Relaxed crystal structures

FeAl31O48 (P1), relaxed in r2SCAN:
{"group": "P1", "cell": {"a": 9.613, "b": 9.897, "c": 9.838, "alpha": 60, "beta": 60.77, "gamma": 90.06}, "sites": [["Fe", "1a", 0.3159, 0.2054, 0.1236], ["Al", "1a", 0.8215, 0.2106, 0.1092], ["Al", "1a", 0.3218, 0.711, 0.1092], ["Al", "1a", 0.8213, 0.7109, 0.1097], ["Al", "1a", 0.0677, 0.4626, 0.1094], ["Al", "1a", 0.5707, 0.4624, 0.1083], ["Al", "1a", 0.0683, 0.9602, 0.1098], ["Al", "1a", 0.5705, 0.96, 0.1094], ["Al", "1a", 0.4307, 0.0391, 0.8909], ["Al", "1a", 0.9314, 0.0392, 0.8898], ["Al", "1a", 0.4306, 0.5395, 0.8906], ["Al", "1a", 0.9305, 0.5384, 0.8915], ["Al", "1a", 0.4319, 0.0676, 0.3932], ["Al", "1a", 0.9275, 0.0676, 0.3938], ["Al", "1a", 0.4306, 0.5694, 0.3909], ["Al", "1a", 0.9302, 0.5696, 0.3912], ["Al", "1a", 0.0692, 0.4292, 0.6096], ["Al", "1a", 0.5696, 0.4303, 0.6082], ["Al", "1a", 0.0686, 0.927, 0.6115], ["Al", "1a", 0.5689, 0.9289, 0.6101], ["Al", "1a", 0.3211, 0.1789, 0.6101], ["Al", "1a", 0.8219, 0.1804, 0.6084], ["Al", "1a", 0.3213, 0.6785, 0.6102], ["Al", "1a", 0.821, 0.6791, 0.61], ["Al", "1a", 0.1785, 0.3206, 0.3912], ["Al", "1a", 0.6783, 0.3194, 0.391], ["Al", "1a", 0.1779, 0.8155, 0.3938], ["Al", "1a", 0.6785, 0.8193, 0.3913], ["Al", "1a", 0.1786, 0.2896, 0.8904], ["Al", "1a", 0.6797, 0.29, 0.8893], ["Al", "1a", 0.1786, 0.7893, 0.8914], ["Al", "1a", 0.6788, 0.7893, 0.8906], ["O", "1a", 0.4816, 0.1248, 0.9968], ["O", "1a", 0.9747, 0.1258, -0.0016], ["O", "1a", 0.4766, 0.6271, -0.0015], ["O", "1a", 0.9747, 0.6252, 0.0005], ["O", "1a", 0.0248, 0.3754, 0], ["O", "1a", 0.5334, 0.3842, 0.9905], ["O", "1a", 0.0246, 0.8755, -0.0003], ["O", "1a", 0.5254, 0.875, -0.0001], ["O", "1a", 0.028, 0.1246, 0.4967], ["O", "1a", 0.5246, 0.1242, 0.5004], ["O", "1a", 0.0247, 0.6237, 0.5001], ["O", "1a", 0.5259, 0.6251, 0.4983], ["O", "1a", 0.4749, 0.3742, 0.4989], ["O", "1a", 0.9756, 0.3746, 0.4995], ["O", "1a", 0.4752, 0.8734, 0.501], ["O", "1a", 0.9751, 0.8738, 0.5004], ["O", "1a", 0.1105, 0.1202, 0.1567], ["O", "1a", 0.619, 0.1222, 0.1547], ["O", "1a", 0.1186, 0.625, 0.154], ["O", "1a", 0.6198, 0.6222, 0.154], ["O", "1a", 0.3811, 0.3825, 0.8401], ["O", "1a", 0.8807, 0.378, 0.8457], ["O", "1a", 0.3808, 0.8785, 0.846], ["O", "1a", 0.8809, 0.8783, 0.8455], ["O", "1a", 0.3806, 0.2741, 0.343], ["O", "1a", 0.8801, 0.2754, 0.3465], ["O", "1a", 0.381, 0.7737, 0.3462], ["O", "1a", 0.8804, 0.7756, 0.346], ["O", "1a", 0.1206, 0.2239, 0.6526], ["O", "1a", 0.6193, 0.2238, 0.6537], ["O", "1a", 0.1181, 0.7199, 0.657], ["O", "1a", 0.6199, 0.724, 0.6537], ["O", "1a", 0.2265, 0.4731, 0.6537], ["O", "1a", 0.7278, 0.4741, 0.6519], ["O", "1a", 0.2263, 0.9732, 0.6556], ["O", "1a", 0.7271, 0.9742, 0.6536], ["O", "1a", 0.2724, 0.0113, 0.3584], ["O", "1a", 0.7719, 0.0252, 0.3468], ["O", "1a", 0.274, 0.5254, 0.3456], ["O", "1a", 0.7733, 0.5254, 0.3458], ["O", "1a", 0.2733, 0.1279, 0.8467], ["O", "1a", 0.7758, 0.1281, 0.8442], ["O", "1a", 0.2734, 0.6292, 0.8456], ["O", "1a", 0.7753, 0.6296, 0.8453], ["O", "1a", 0.2256, 0.382, 0.1533], ["O", "1a", 0.7265, 0.372, 0.1543], ["O", "1a", 0.2271, 0.8736, 0.1543], ["O", "1a", 0.7269, 0.8721, 0.1539]]}
